Relaxed point defects in Cu2In2TeS3 (C2)

Each is one defect in a periodic cell, named by the atoms that it adds and removes. Nearby atoms may have rearranged, and its site needn't be the most stable one. Unless it was free, the lattice is the bulk crystal's, which may come from another functional.

One interstitial N atom (Cu12In12NS18Te6, charge -3), loosely relaxed in r2SCAN:
49
Lattice="-3.8781 8.573 -5.0951 3.8781 8.573 5.0951 5.021 0 -10.1847" pbc="T T T"
Cu 1.844 8.6 -13.295
S 2.642 7.019 -11.886
S 2.529 12.746 -11.476
Te 4.913 15.814 -10.237
Te 4.987 4.372 -10.149
Te 4.86 10.018 -10.076
In 3.001 2.535 -9.513
In 2.787 8.154 -9.511
In 2.982 14.048 -9.34
N 1.168 6.993 -8.932
S 1.125 10.144 -8.785
Cu -0.308 8.205 -8.364
Cu 5.786 5.642 -8.003
Cu 5.624 11.42 -8.026
S 3.783 1.131 -7.593
Cu 1.739 5.808 -7.482
S 3.93 6.808 -7.531
S 3.816 12.695 -7.438
Cu 1.82 11.594 -7.182
S 6.485 9.862 -6.55
S -0.084 12.723 -6.495
S -0.145 6.961 -6.297
In 4.437 2.73 -5.754
In 4.589 8.328 -5.78
In 4.649 14.334 -5.514
Te 2.23 15.824 -5.277
Te 2.343 4.487 -5.208
Te 2.435 10.017 -5.154
In 0.527 2.537 -4.387
In 0.422 14.014 -4.4
In 0.385 8.322 -4.315
S -1.414 9.98 -3.666
S 4.974 12.443 -3.71
S 4.974 7.039 -3.638
Cu 3.204 5.655 -3.037
Cu 3.092 11.344 -3.046
S 1.462 1.002 -2.624
S 1.297 6.841 -2.503
S 1.2 12.557 -2.511
Cu -0.648 5.631 -2.176
Cu 5.579 8.727 -2.195
Cu -0.735 11.407 -1.996
S 3.745 9.893 -1.404
In 1.935 2.57 -0.743
In 1.91 8.345 -0.618
In 1.914 13.998 -0.563
S 2.463 6.997 1.42
S 2.491 12.606 1.441
Cu 3.284 8.599 2.876

One interstitial N atom (Cu12In12NS18Te6, charge -1), loosely relaxed in r2SCAN:
49
Lattice="-3.8781 8.573 -5.0951 3.8781 8.573 5.0951 5.021 0 -10.1847" pbc="T T T"
Cu 1.833 8.729 -13.311
S 2.616 6.923 -12.297
S 2.548 12.75 -11.519
N 2.409 6.634 -10.611
Te 4.893 10 -10.175
In 3.042 2.696 -9.468
In 2.932 8.181 -9.354
In 3.167 14.05 -9.403
S 1.164 9.9 -8.7
Cu 5.716 5.648 -8.056
Cu 5.711 11.35 -8.103
Cu -0.63 8.583 -8.031
S 3.804 1.18 -7.627
S 3.809 6.797 -7.46
S 3.853 12.592 -7.5
Cu 1.807 5.656 -7.068
Cu 1.87 11.436 -7.132
S 0.031 7.018 -6.459
S 6.402 9.894 -6.444
S 0.081 12.775 -6.442
In 4.585 2.609 -5.721
In 4.563 8.335 -5.682
In 4.557 14.044 -5.511
Te 2.555 4.337 -4.991
Te 2.504 10.069 -5.046
Te 2.497 15.837 -5.029
In 0.568 2.513 -4.446
In 0.447 8.346 -4.35
In 0.521 14.078 -4.334
S -1.371 9.997 -3.768
S 5.155 7.013 -3.633
S 4.991 12.624 -3.484
Cu 3.389 5.715 -2.955
Cu 3.171 11.33 -2.913
S 1.432 6.84 -2.596
S 1.28 1.144 -2.497
Cu -0.554 5.722 -2.494
S 1.25 12.54 -2.501
Cu 5.748 8.575 -2.066
Cu -0.732 11.431 -2.102
S 3.874 9.772 -1.389
In 1.977 2.77 -0.716
In 1.952 8.3 -0.655
In 2.047 14.037 -0.652
Te -0.065 4.532 -0.098
Te 0.034 15.848 -0.12
S 2.55 12.564 1.304
S 2.478 7.006 1.426
Cu 3.139 8.607 2.934

One interstitial N atom (Cu12In12NS18Te6, charge +1), loosely relaxed in r2SCAN:
49
Lattice="-3.8781 8.573 -5.0951 3.8781 8.573 5.0951 5.021 0 -10.1847" pbc="T T T"
Cu 1.878 8.463 -13.126
S 2.391 6.848 -11.552
S 2.554 12.729 -11.564
Te 4.974 9.995 -10.171
Te 5.035 15.77 -10.162
Te 5.022 4.392 -10.143
In 3.021 2.62 -9.558
In 2.976 8.207 -9.519
In 3.023 14.038 -9.456
S 1.204 9.896 -8.749
Cu 5.846 5.714 -8.069
Cu 5.743 11.357 -8.114
Cu -0.598 8.818 -7.81
S 3.81 1.133 -7.686
S 3.745 12.452 -7.673
S 3.824 6.786 -7.627
Cu 1.823 5.707 -7.181
Cu 1.786 11.374 -7.142
S 0.016 7.022 -6.499
S 6.384 9.83 -6.51
S -0.013 12.692 -6.504
In 4.547 2.66 -5.787
In 4.497 8.313 -5.784
In 4.37 13.843 -5.715
Te 2.878 16.636 -5.175
Te 2.51 4.35 -5.07
N 2.518 14.712 -5.104
Te 2.509 10.067 -5.043
In 0.53 2.556 -4.372
In 0.5 8.304 -4.352
In 0.654 13.961 -4.447
S 5.019 7.035 -3.643
S -1.386 9.823 -3.629
S 5.039 12.676 -3.615
Cu 3.225 5.7 -2.966
Cu 3.225 11.409 -2.954
S 1.203 6.759 -2.533
S 1.259 12.504 -2.51
S 1.203 1.125 -2.425
Cu 5.586 8.814 -2.282
Cu -0.788 5.635 -2.099
Cu -0.713 11.377 -2.061
S 3.774 9.862 -1.364
In 1.953 8.243 -0.666
In 2.015 14.01 -0.675
In 1.998 2.63 -0.584
S 2.667 6.954 1.369
S 2.506 12.658 1.392
Cu 3.127 8.493 3.016

One interstitial N atom (Cu12In12NS18Te6, charge -2, atomic moments summing to 0.8 μB), loosely relaxed in r2SCAN:
49
Lattice="-3.8781 8.573 -5.0951 3.8781 8.573 5.0951 5.021 0 -10.1847" pbc="T T T"
Cu 1.846 8.599 -13.272
S 2.644 7.015 -11.852
S 2.525 12.741 -11.488
Te 5.01 4.346 -10.17
Te 4.932 15.796 -10.213
Te 4.873 10.029 -10.094
In 3.007 2.557 -9.503
In 2.786 8.194 -9.526
In 2.992 14.029 -9.355
N 1.149 6.994 -8.895
S 1.108 10.132 -8.793
Cu -0.313 8.237 -8.376
Cu 5.797 5.636 -8.028
Cu 5.64 11.38 -8.005
S 3.769 1.131 -7.601
S 3.917 6.807 -7.583
Cu 1.764 5.81 -7.488
S 3.827 12.678 -7.445
Cu 1.816 11.597 -7.194
S 6.433 9.819 -6.494
S -0.069 12.748 -6.491
S -0.147 6.973 -6.289
In 4.435 2.726 -5.772
In 4.515 8.318 -5.781
In 4.634 14.326 -5.543
Te 2.244 15.829 -5.272
Te 2.383 4.468 -5.211
Te 2.42 10.037 -5.153
In 0.533 2.559 -4.415
In 0.447 14.026 -4.381
In 0.413 8.322 -4.308
S 4.971 7.026 -3.68
S -1.401 9.954 -3.678
S 4.969 12.493 -3.699
Cu 3.197 5.671 -3.039
Cu 3.093 11.349 -3.038
S 1.408 1.037 -2.615
S 1.293 6.848 -2.494
S 1.206 12.558 -2.5
Cu -0.647 5.628 -2.174
Cu 5.572 8.702 -2.22
Cu -0.741 11.409 -2.021
S 3.754 9.884 -1.408
In 1.969 2.578 -0.74
In 1.911 8.349 -0.609
In 1.921 13.992 -0.544
S 2.474 7.003 1.431
S 2.49 12.588 1.459
Cu 3.258 8.592 2.919

One interstitial N atom (Cu12In12NS18Te6, atomic moments summing to 0.7 μB), loosely relaxed in r2SCAN:
49
Lattice="-3.8781 8.573 -5.0951 3.8781 8.573 5.0951 5.021 0 -10.1847" pbc="T T T"
Cu 1.982 8.721 -13.376
S 2.669 6.911 -12.29
S 2.542 12.766 -11.521
N 2.218 6.787 -10.707
Te 4.975 4.468 -10.191
Te 4.897 10.012 -10.189
In 3.056 2.606 -9.452
In 2.896 8.258 -9.351
In 3.118 14.056 -9.407
S 1.122 9.923 -8.682
Cu 5.71 11.343 -8.101
Cu 5.725 5.711 -8.018
Cu -0.654 8.571 -8.036
S 3.88 1.11 -7.613
S 3.766 6.813 -7.51
S 3.858 12.596 -7.524
Cu 1.841 11.498 -7.164
Cu 1.795 5.666 -7.068
S 0.02 7.023 -6.457
S 6.404 9.877 -6.457
S 0.056 12.8 -6.45
In 4.581 2.61 -5.726
In 4.544 8.335 -5.718
In 4.497 13.958 -5.482
Te 2.548 10.124 -5.072
Te 2.55 4.344 -5.009
Te 2.509 15.811 -5.031
In 0.562 2.518 -4.445
In 0.526 8.382 -4.401
In 0.515 14.073 -4.329
S -1.277 10.042 -3.777
S 5.107 7.021 -3.654
S 5.036 12.6 -3.471
Cu 3.338 5.723 -2.971
Cu 3.203 11.318 -2.878
S 1.343 6.838 -2.593
S 1.26 1.135 -2.501
S 1.289 12.548 -2.504
Cu -0.519 5.557 -2.332
Cu 5.775 8.555 -2.087
Cu -0.701 11.492 -2.084
S 3.889 9.747 -1.372
In 2 2.745 -0.744
In 1.944 8.296 -0.651
In 2.045 14.036 -0.655
Te 0.028 15.837 -0.085
S 2.53 12.565 1.318
S 2.483 7.01 1.431
Cu 3.143 8.59 2.953

One interstitial Cl atom (ClCu12In12S18Te6, charge -1), loosely relaxed in r2SCAN:
49
Lattice="-3.8781 8.573 -5.0951 3.8781 8.573 5.0951 5.021 0 -10.1847" pbc="T T T"
Cu 1.75 8.669 -13.3
S 2.533 7.196 -11.761
Te 4.929 10.078 -10.205
In 3.171 2.736 -9.625
In 2.991 14.07 -9.603
In 2.982 8.264 -9.52
S 1.869 4.759 -9.171
S 1.146 9.866 -8.805
Cu 5.704 5.709 -8.089
Cu -0.675 8.672 -8.058
Cu 5.737 11.436 -8.143
S 3.662 1.189 -7.705
S 3.774 12.596 -7.747
S 3.847 6.95 -7.575
Cu 1.836 11.436 -7.287
Cu 1.84 5.917 -7.043
S 0.11 12.784 -6.551
S 6.217 4.141 -6.498
S 6.451 9.948 -6.548
S 0 7.221 -6.438
In 4.564 14.17 -6.002
In 4.401 2.584 -5.765
In 4.588 8.459 -5.751
Te 2.591 10.262 -5.087
Te 2.543 15.792 -5.059
Te 2.576 4.438 -4.969
In 0.421 2.704 -4.559
In 0.559 8.497 -4.389
In 0.5 14.042 -4.42
S -1.444 9.902 -3.834
S 5.05 7.063 -3.713
Cu 3.274 5.807 -2.933
S 1.217 1.202 -2.66
Cu 2.479 10.957 -2.681
S 1.248 6.884 -2.613
S 0.796 12.545 -2.501
Cu -0.753 5.783 -2.172
Cu 5.647 8.53 -2.058
Cu -1.052 11.309 -2.114
Cl 3.849 12.631 -1.909
S 3.735 9.583 -1.289
In 2.1 2.661 -0.849
In 2.028 14.043 -0.773
In 1.827 8.193 -0.585
Te 0.189 4.454 -0.123
Te -0.016 15.82 -0.074
S 2.451 12.785 1.393
S 2.496 6.982 1.464
Cu 3.188 8.601 2.936

One interstitial Cl atom (ClCu12In12S18Te6, charge +1), loosely relaxed in r2SCAN:
49
Lattice="-3.8781 8.573 -5.0951 3.8781 8.573 5.0951 5.021 0 -10.1847" pbc="T T T"
Cu 1.8 8.984 -13.309
S 2.147 6.801 -12.926
S 2.504 12.68 -11.618
Cl 2.695 6.867 -10.246
In 3.035 2.792 -9.481
In 3.008 13.877 -9.488
In 3.176 8.771 -8.716
S 1.034 9.97 -8.657
Cu 5.765 11.267 -8.068
Cu 5.735 5.712 -8.043
Cu -0.619 8.501 -7.982
S 3.686 1.207 -7.664
S 3.788 12.413 -7.64
S 3.893 6.861 -7.306
Cu 1.857 5.681 -7.151
Cu 1.771 11.481 -7.098
S 0.052 6.968 -6.448
S 6.434 9.862 -6.372
S 0.014 12.789 -6.438
In 4.494 14.052 -5.898
In 4.512 2.594 -5.757
In 4.643 8.325 -5.461
Te 2.548 10.059 -5.062
Te 2.518 4.336 -5.046
Te 2.594 15.836 -5.04
In 0.604 2.464 -4.446
In 0.525 8.329 -4.385
In 0.579 14.076 -4.37
S -1.32 9.955 -3.765
S 4.976 12.773 -3.681
S 5.13 6.883 -3.527
Cu 3.24 5.698 -2.955
Cu 3.3 11.371 -2.965
S 1.284 12.491 -2.572
S 1.296 1.077 -2.479
Cu -0.7 5.677 -2.474
S 1.271 6.827 -2.544
Cu -0.716 11.456 -2.145
Cu 5.697 8.528 -2.034
S 3.869 9.773 -1.416
In 1.978 2.713 -0.708
In 2.165 13.869 -0.721
In 1.981 8.267 -0.62
Te 0.003 4.51 -0.084
Te -0.007 10.082 -0.045
Te 0.074 15.642 0.018
S 2.565 12.506 1.331
S 2.555 7.002 1.504
Cu 3.147 8.673 2.934

One interstitial Cl atom (ClCu12In12S18Te6, atomic moments summing to 0.9 μB), loosely relaxed in r2SCAN:
49
Lattice="-3.8781 8.573 -5.0951 3.8781 8.573 5.0951 5.021 0 -10.1847" pbc="T T T"
Cu 1.865 8.579 -13.18
S 2.539 7.037 -11.631
S 2.549 12.743 -11.505
Te 4.821 15.856 -10.147
In 3.153 2.462 -9.623
In 3.003 8.346 -9.503
In 2.91 14.073 -9.399
S 1.12 10.04 -8.869
Cl 1.14 6.908 -8.396
Cu -0.672 8.607 -8.235
Cu 6.007 5.598 -8.112
Cu 5.708 11.423 -8.063
S 4.171 6.847 -7.711
S 3.771 1.138 -7.618
Cu 2.48 5.293 -7.585
S 3.774 12.582 -7.598
Cu 1.777 11.501 -7.257
S 6.385 9.813 -6.581
S -0.044 12.719 -6.54
S -0.654 7.46 -6.132
In 4.461 2.731 -5.828
In 4.498 8.322 -5.765
In 4.562 14.087 -5.722
Te 2.406 15.82 -5.267
Te 2.428 4.511 -5.18
Te 2.445 10.066 -5.168
In 0.439 2.693 -4.492
In 0.552 13.985 -4.455
In 0.424 8.439 -4.217
S 5.107 12.438 -3.821
S 4.904 7.042 -3.652
S -1.44 10.012 -3.58
Cu 3.202 11.362 -3.063
Cu 3.149 5.712 -2.982
S 1.22 1.178 -2.665
S 1.224 6.854 -2.492
S 1.314 12.588 -2.534
Cu 5.624 8.648 -2.188
Cu -0.739 5.709 -2.095
Cu -0.669 11.507 -2.06
S 3.835 9.887 -1.434
In 2.016 2.542 -0.711
In 2.007 8.332 -0.647
In 1.81 14.09 -0.583
Te 0.05 4.34 -0.03
Te 0.004 10.114 0.005
S 2.626 6.988 1.365
S 2.461 12.752 1.431
Cu 3.19 8.57 2.925

One interstitial O atom (Cu12In12OS18Te6, charge -2), loosely relaxed in r2SCAN:
49
Lattice="-3.8781 8.573 -5.0951 3.8781 8.573 5.0951 5.021 0 -10.1847" pbc="T T T"
Cu 1.826 8.573 -13.26
S 2.621 7.02 -11.792
S 2.512 12.728 -11.502
Te 5.002 4.367 -10.157
Te 4.93 15.809 -10.23
Te 4.886 10.041 -10.104
In 2.986 2.574 -9.498
In 2.832 8.191 -9.486
In 2.995 14.025 -9.376
O 1.232 6.998 -8.962
S 1.142 10.075 -8.783
Cu -0.342 8.291 -8.257
Cu 5.634 11.426 -8.053
Cu 5.795 5.643 -8.028
S 3.749 1.118 -7.612
S 3.916 6.815 -7.572
S 3.809 12.685 -7.464
Cu 1.758 5.776 -7.403
Cu 1.817 11.575 -7.203
S 6.416 9.876 -6.514
S -0.071 12.72 -6.494
S -0.114 6.972 -6.342
In 4.445 2.681 -5.763
In 4.545 8.334 -5.789
In 4.623 14.318 -5.523
Te 2.387 4.453 -5.196
Te 2.439 10.046 -5.155
Te 2.291 15.841 -5.212
In 0.514 2.569 -4.397
In 0.439 14.019 -4.404
In 0.429 8.32 -4.343
S 4.976 7.019 -3.689
S -1.407 9.926 -3.682
S 4.949 12.523 -3.71
Cu 3.208 5.644 -3.039
Cu 3.093 11.343 -3.035
S 1.368 1.049 -2.601
S 1.289 6.837 -2.519
S 1.196 12.55 -2.522
Cu -0.655 5.634 -2.154
Cu 5.568 8.65 -2.183
Cu -0.748 11.396 -2.031
S 3.765 9.883 -1.401
In 1.951 2.572 -0.729
In 1.916 8.342 -0.631
In 1.928 14.005 -0.605
S 2.481 7.009 1.417
S 2.486 12.642 1.428
Cu 3.217 8.619 2.919

One interstitial O atom (Cu12In12OS18Te6), loosely relaxed in r2SCAN:
49
Lattice="-3.8781 8.573 -5.0951 3.8781 8.573 5.0951 5.021 0 -10.1847" pbc="T T T"
Cu 1.93 8.515 -13.206
S 2.76 6.926 -11.788
S 2.499 12.751 -11.568
Te 5.008 4.39 -10.155
Te 4.787 9.962 -10.065
O 0.458 6.957 -9.935
In 2.535 8.116 -9.555
In 3.091 2.509 -9.458
In 3.029 14.093 -9.512
S 1.019 9.967 -8.715
Cu 5.74 5.726 -8.063
Cu 5.632 11.429 -8.078
Cu -0.797 8.794 -7.847
S 3.714 6.824 -7.686
S 3.838 1.059 -7.58
S 3.676 12.613 -7.607
Cu 1.751 5.662 -7.241
Cu 1.745 11.428 -7.129
S -0.02 7.047 -6.503
S 6.324 9.891 -6.486
S 0.023 12.796 -6.445
In 4.961 13.827 -5.905
In 4.48 2.664 -5.759
In 4.444 8.324 -5.842
Te 2.464 4.409 -5.074
Te 2.503 10.106 -5.061
Te 2.44 16.089 -4.904
In 0.497 2.606 -4.384
In 0.502 8.326 -4.392
In 0.61 14.045 -4.335
S 5.041 7.057 -3.724
S 5.072 12.61 -3.688
S -1.336 9.893 -3.647
Cu 3.313 5.723 -2.984
Cu 3.264 11.349 -2.924
S 1.35 6.852 -2.561
S 1.271 12.496 -2.487
S 1.095 1.253 -2.391
Cu -0.512 5.577 -2.234
Cu 5.699 8.518 -2.063
Cu -0.707 11.39 -1.979
S 3.859 9.799 -1.332
In 2.007 14.049 -0.682
In 2.044 2.691 -0.593
In 1.863 8.359 -0.624
Te 0.006 15.823 -0.038
S 2.538 7.003 1.401
S 2.457 12.67 1.373
Cu 3.034 8.557 2.998

One interstitial O atom (Cu12In12OS18Te6, charge -1, atomic moments summing to 0.9 μB), loosely relaxed in r2SCAN:
49
Lattice="-3.8781 8.573 -5.0951 3.8781 8.573 5.0951 5.021 0 -10.1847" pbc="T T T"
Cu 1.842 8.579 -13.234
S 2.584 7.024 -11.735
S 2.519 12.736 -11.511
Te 5.022 4.346 -10.177
Te 4.948 15.806 -10.211
Te 4.89 10.039 -10.106
In 3.02 2.574 -9.514
In 2.819 8.216 -9.478
In 3.005 14.024 -9.383
O 1.182 6.979 -8.862
S 1.12 10.067 -8.796
Cu -0.375 8.299 -8.309
Cu 5.808 5.649 -8.047
Cu 5.652 11.4 -8.031
S 3.749 1.123 -7.618
S 3.913 6.827 -7.595
S 3.816 12.666 -7.47
Cu 1.787 5.773 -7.427
Cu 1.814 11.569 -7.206
S 6.42 9.844 -6.504
S -0.123 6.972 -6.322
In 4.456 2.689 -5.792
In 4.524 8.339 -5.768
In 4.592 14.29 -5.535
Te 2.406 4.448 -5.204
Te 2.445 10.056 -5.155
Te 2.29 15.814 -5.237
In 0.506 2.578 -4.424
In 0.438 14.01 -4.399
In 0.447 8.337 -4.337
S 4.974 7.01 -3.693
S -1.399 9.92 -3.681
S 4.963 12.537 -3.698
Cu 3.178 5.692 -3.041
Cu 3.104 11.351 -3.024
S 1.385 1.059 -2.624
S 1.251 6.846 -2.509
S 1.203 12.549 -2.518
Cu 5.576 8.65 -2.201
Cu -0.7 5.649 -2.142
Cu -0.746 11.395 -2.037
S 3.809 4.171 -1.425
S 3.775 9.873 -1.409
In 1.978 2.572 -0.733
In 1.908 8.348 -0.628
In 1.913 13.996 -0.588
S 2.49 7.014 1.42
S 2.485 12.635 1.444
Cu 3.238 8.605 2.928

One interstitial B atom (BCu12In12S18Te6, charge +3), loosely relaxed in r2SCAN:
49
Lattice="-3.8781 8.573 -5.0951 3.8781 8.573 5.0951 5.021 0 -10.1847" pbc="T T T"
Cu 1.905 8.569 -13.243
S 2.676 7.151 -11.642
Te 4.959 15.809 -10.218
Te 4.842 4.316 -10.135
In 2.982 14.03 -9.556
In 3.138 2.234 -9.541
In 3.063 8.503 -9.517
S 1.11 9.925 -8.796
Cu 5.582 5.74 -8.127
Cu 5.72 11.432 -8.075
Cu -0.645 8.72 -7.981
S 3.653 6.898 -7.708
S 3.714 12.52 -7.705
S 3.804 0.972 -7.517
Cu 1.622 5.905 -7.194
Cu 1.721 11.44 -7.201
S 6.326 9.791 -6.592
S 6.232 4.217 -6.533
S -0.083 12.693 -6.529
S 0.004 7.246 -6.349
In 4.742 14.137 -6.188
In 4.387 2.665 -5.756
In 4.447 8.276 -5.81
Te 2.411 4.464 -5.158
Te 2.578 10.173 -5.101
Te 2.667 15.502 -4.792
In 0.505 2.662 -4.391
In 0.261 13.98 -4.443
In 0.618 8.463 -4.254
S -1.388 9.895 -3.785
S 4.935 13.008 -3.771
S 4.979 6.969 -3.717
B 3.241 13.702 -3.581
Cu 3.198 5.672 -2.999
Cu 3.756 11.052 -3.039
S 1.927 12.825 -2.652
S 1.19 1.109 -2.586
S 1.268 6.817 -2.511
Cu 5.634 8.671 -2.407
Cu -0.668 5.68 -2.08
Cu -1.305 11.173 -2.006
S 4.001 9.706 -1.259
In 1.871 2.621 -0.735
In 1.963 8.327 -0.679
In 2.116 14.235 -0.46
Te 0.065 10.236 -0.102
S 2.385 6.981 1.417
S 2.5 12.729 1.466
Cu 3.117 8.536 2.928

One interstitial B atom (BCu12In12S18Te6, charge +1), loosely relaxed in r2SCAN:
49
Lattice="-3.8781 8.573 -5.0951 3.8781 8.573 5.0951 5.021 0 -10.1847" pbc="T T T"
Cu 1.886 8.549 -13.148
S 2.586 6.988 -11.632
S 2.609 12.722 -11.624
Te 4.801 9.876 -10.098
In 3.029 14.077 -9.553
In 3.12 2.566 -9.535
In 2.595 8.102 -9.285
S 1.07 10.228 -8.833
B 0.524 7.236 -8.385
Cu 5.736 11.313 -8.174
Cu 5.884 5.713 -8.081
Cu -0.651 8.948 -8.102
S 3.799 12.54 -7.743
S 3.815 1.135 -7.611
S 3.951 6.777 -7.551
Cu 1.704 5.757 -7.451
Cu 1.793 11.61 -7.198
S -0.14 7.078 -6.58
S 6.412 9.871 -6.512
S 0.004 12.842 -6.496
In 4.47 2.813 -5.877
In 4.724 13.916 -5.945
In 4.578 8.311 -5.754
Te 2.409 4.524 -5.212
Te 2.57 10.122 -5.202
Te 2.727 15.68 -4.939
In 0.519 2.654 -4.493
In 0.601 8.465 -4.362
In 0.535 14.008 -4.342
S 5.048 12.627 -3.789
S -1.367 9.867 -3.724
S 5.073 7.031 -3.623
Cu 3.23 5.762 -3.028
Cu 3.286 11.309 -3.009
S 1.203 1.235 -2.552
S 1.245 6.848 -2.605
S 1.276 12.415 -2.558
Cu -0.684 5.657 -2.172
Cu 5.71 8.655 -2.123
Cu -0.678 11.272 -2.031
S 3.861 9.786 -1.378
In 2.032 2.695 -0.675
In 1.894 8.315 -0.652
In 1.83 13.905 -0.677
Te 0.021 4.428 0.003
Te 0.027 15.852 -0.022
S 2.599 7.02 1.392
S 2.485 12.676 1.382
Cu 3.158 8.569 2.971

One interstitial B atom (BCu12In12S18Te6, charge -1), loosely relaxed in r2SCAN:
49
Lattice="-3.8781 8.573 -5.0951 3.8781 8.573 5.0951 5.021 0 -10.1847" pbc="T T T"
Cu 2.068 8.438 -13.163
S 2.621 6.921 -11.552
S 2.393 12.635 -11.535
Te 5 4.259 -10.185
Te 4.979 10.06 -10.124
Te 5.031 15.717 -10.127
In 3.059 2.377 -9.635
In 3.023 8.28 -9.47
In 3.011 13.949 -9.507
S 1.108 9.803 -8.826
Cu 5.776 11.416 -8.068
Cu 5.614 5.558 -8.033
Cu -0.619 8.498 -8.02
S 4.003 0.982 -7.683
S 3.697 6.754 -7.585
S 3.788 12.534 -7.584
Cu 1.764 11.416 -7.322
Cu 1.784 5.789 -6.824
S 6.484 9.697 -6.657
S 0.024 12.684 -6.478
S -0.048 7.082 -6.296
In 4.407 14.253 -5.9
In 4.343 2.553 -5.796
In 4.594 8.281 -5.811
Te 2.503 10.022 -5.267
Te 2.345 15.946 -5.141
Te 2.36 4.239 -4.886
In 0.454 14.026 -4.4
In 0.599 8.318 -4.201
S 5.022 6.937 -3.73
S -1.297 9.855 -3.67
B 5.121 11.634 -3.459
S 4.527 13.346 -3.511
Cu 2.931 11.596 -3.352
Cu 3.202 5.699 -2.928
S 1.301 1.042 -2.478
S 1.095 12.535 -2.49
S 1.412 6.993 -2.288
Cu 5.79 8.567 -2.323
Cu -0.517 5.706 -2.096
S 4.568 10.511 -2.119
Cu -0.838 11.353 -2.002
In 2.023 2.557 -0.677
In 2.022 13.987 -0.628
In 2.346 8.607 -0.342
In 4.1 10.807 0.58
S 2.417 6.817 1.508
S 2.553 12.727 1.464
Cu 3.277 8.37 2.956

One interstitial B atom (BCu12In12S18Te6, atomic moments summing to 0.6 μB), loosely relaxed in r2SCAN:
49
Lattice="-3.8781 8.573 -5.0951 3.8781 8.573 5.0951 5.021 0 -10.1847" pbc="T T T"
Cu 1.883 8.629 -13.124
S 2.593 6.999 -11.682
S 2.583 12.794 -11.578
Te 4.804 9.893 -10.086
In 3.132 2.528 -9.56
In 3.054 14.128 -9.517
In 2.573 8.108 -9.336
S 1.071 10.23 -8.823
B 0.517 7.136 -8.551
Cu -0.635 8.865 -8.154
Cu 5.737 11.34 -8.155
Cu 5.884 5.719 -8.1
S 3.777 12.542 -7.726
S 3.787 1.161 -7.585
Cu 1.814 5.694 -7.596
S 3.949 6.797 -7.589
Cu 1.814 11.552 -7.137
S -0.021 6.949 -6.745
S 6.398 9.838 -6.526
S 0.014 12.812 -6.474
In 4.76 13.903 -5.944
In 4.474 2.836 -5.846
In 4.486 8.341 -5.755
Te 2.411 4.541 -5.214
Te 2.425 10.04 -5.124
Te 2.704 15.686 -5.064
In 0.554 2.662 -4.447
In 0.331 8.322 -4.336
In 0.565 14.011 -4.345
S 5.037 12.538 -3.836
S 5.062 7.051 -3.64
S -1.437 10.037 -3.606
Cu 3.262 5.727 -3.017
Cu 3.241 11.268 -3.007
S 1.247 1.205 -2.529
S 1.332 6.844 -2.512
S 1.286 12.455 -2.524
Cu -0.65 5.705 -2.21
Cu 5.672 8.679 -2.14
Cu -0.67 11.395 -1.945
S 3.861 9.812 -1.335
In 1.942 13.986 -0.695
In 2.019 2.7 -0.643
In 1.904 8.326 -0.616
Te -0.01 4.434 -0.019
Te 0.07 15.871 0.017
S 2.624 7.01 1.413
S 2.498 12.69 1.377
Cu 3.183 8.556 2.995

One interstitial B atom (BCu12In12S18Te6, charge +2, atomic moments summing to 0.7 μB), loosely relaxed in r2SCAN:
49
Lattice="-3.8781 8.573 -5.0951 3.8781 8.573 5.0951 5.021 0 -10.1847" pbc="T T T"
Cu 1.933 8.561 -13.319
S 2.629 7.151 -11.679
Te 4.891 4.33 -10.13
In 3.082 2.344 -9.553
In 3.063 8.548 -9.6
In 2.998 14.054 -9.572
S 1.151 4.444 -8.918
S 1.097 9.917 -8.817
Cu 5.538 5.812 -8.103
Cu -0.661 8.633 -8.085
Cu 5.675 11.427 -8.147
S 3.617 6.971 -7.746
S 3.718 12.574 -7.709
S 3.843 1.015 -7.579
Cu 1.631 5.933 -7.221
Cu 1.705 11.477 -7.224
S 6.316 9.845 -6.604
S 6.201 4.245 -6.535
S 0.028 7.286 -6.343
In 4.577 14.276 -6.129
In 4.373 2.664 -5.762
In 4.457 8.31 -5.839
Te 2.408 4.488 -5.181
Te 2.619 10.234 -5.09
Te 2.447 15.241 -4.626
In 0.493 2.665 -4.431
In 0.641 8.52 -4.27
In -0.122 13.419 -3.965
S 4.978 6.977 -3.752
S -1.4 9.917 -3.845
B 3.292 13.556 -3.446
Cu 3.188 5.68 -2.984
Cu 3.786 10.947 -2.944
S 1.189 1.092 -2.643
S 1.261 6.863 -2.531
Cu 5.719 8.633 -2.447
Cu -1.126 11.463 -2.269
S 2.246 12.629 -2.314
Cu -0.663 5.712 -2.047
S 3.792 4.145 -1.434
S 4.1 9.572 -1.198
In 1.9 2.629 -0.855
In 1.976 8.316 -0.652
In 2.185 14.267 -0.376
Te 0.047 10.292 -0.233
Te -0.038 15.823 -0.107
S 2.322 7.034 1.421
S 2.513 12.718 1.525
Cu 3.088 8.581 2.88
